Relaxed structures: Ca2SnPCl3

One point defect at a time was put into Ca2SnPCl3: Cl vacancy (next to 2 Ca and 2 Sn); Cu interstitial. The perfect cell has 28 atoms. Its lattice was held, and the atoms relaxed.

A neutral Cl vacancy (next to 2 Ca and 2 Sn) in Ca2SnPCl3 (P4/mmm), 28-atom cell, relaxed in PBE (GPAW):
{"group": "Immm", "cell": {"a": 11.419, "b": 11.596, "c": 11.596}, "sites": [["Ca", "4e", 0.233, 0, 0], ["Ca", "4f", 0.2404, 0, 0.5], ["Ca", "8k", 0.25, 0.25, 0.25], ["Cl", "2a", 0, 0, 0], ["Cl", "2b", 0, 0.5, 0.5], ["Cl", "2c", 0, 0, 0.5], ["Cl", "8l", 0, 0.2656, 0.2496], ["Cl", "8m", 0.2463, 0, 0.2502], ["P", "8n", 0.2454, 0.2535, 0], ["Sn", "4g", 0, 0.3162, 0], ["Sn", "4h", 0, 0.257, 0.5]]}

A neutral Cu interstitial in Ca2SnPCl3 (P4/mmm), 28-atom cell, relaxed in PBE (GPAW):
{"group": "I4/mmm", "cell": {"a": 11.596, "c": 11.419}, "sites": [["Ca", "16n", 0, 0.2509, 0.2528], ["Cl", "4d", 0, 0.5, 0.25], ["Cl", "4e", 0, 0, 0.2513], ["Cl", "8i", 0, 0.2171, 0], ["Cl", "8j", 0, 0.2529, 0.5], ["Cu", "2a", 0, 0, 0], ["P", "8f", 0.25, 0.25, 0.25], ["Sn", "8h", 0.2482, 0.2482, 0.5]]}
